Relaxed structures from a DFT study of gaseous Si(NMe2)(OMe)3; name: (dimethylamino)trimethoxysilane

They can include metastable forms and fragments. An ion may have rearranged or come apart. Learned potentials proposed many of the starting structures.

The neutral form of Si(NMe2)(OMe)3 (5 C, 15 H, 1 N, 3 O and 1 Si atoms, singlet), relaxed in ωB97X-D3(BJ):
25
pbc="F F F"
Si 0.348 -0.23 0.117
C 0.098 2.353 -0.834
N -0.539 1.112 -0.432
C -1.928 1.009 -0.832
H 0.097 2.48 -1.934
H -0.429 3.221 -0.396
H 1.138 2.377 -0.483
H -2.536 1.807 -0.366
H -2.347 0.039 -0.525
H -2.05 1.099 -1.929
C 2.702 -0.45 1.365
O 1.593 0.354 0.995
H 3.4 0.172 1.945
H 2.385 -1.301 1.993
H 3.221 -0.846 0.478
C 0.204 -1.883 -1.971
O 1.008 -1.189 -1.036
H -0.433 -1.189 -2.548
H 0.863 -2.412 -2.676
H -0.444 -2.621 -1.47
C -1.293 -0.758 2.15
O -0.648 -1.214 0.973
H -1.895 -1.583 2.56
H -0.558 -0.445 2.912
H -1.958 0.097 1.942

The cation of Si(NMe2)(OMe)3 (5 C, 15 H, 1 N, 3 O and 1 Si atoms, charge +1, doublet), relaxed in ωB97X-D3(BJ):
25
pbc="F F F"
Si 0.045 0.072 -0.314
C 1.402 0.018 2.225
N 0.326 -0.488 1.414
C -0.476 -1.566 1.936
H 1.418 1.116 2.165
H 2.354 -0.332 1.781
H 1.324 -0.336 3.262
H -1.236 -1.876 1.209
H 0.184 -2.413 2.195
H -0.962 -1.232 2.871
C -0.075 -2.028 -2.09
O 0.6 -1.15 -1.178
H 0.038 -3.061 -1.732
H -1.143 -1.773 -2.164
H 0.397 -1.935 -3.078
C -2.341 1.417 -0.274
O -1.54 0.241 -0.455
H -1.713 2.317 -0.2
H -2.94 1.309 0.642
H -3.016 1.511 -1.136
C 1.493 2.065 -1.475
O 0.941 1.398 -0.329
H 2.294 2.728 -1.122
H 1.909 1.334 -2.183
H 0.717 2.666 -1.971
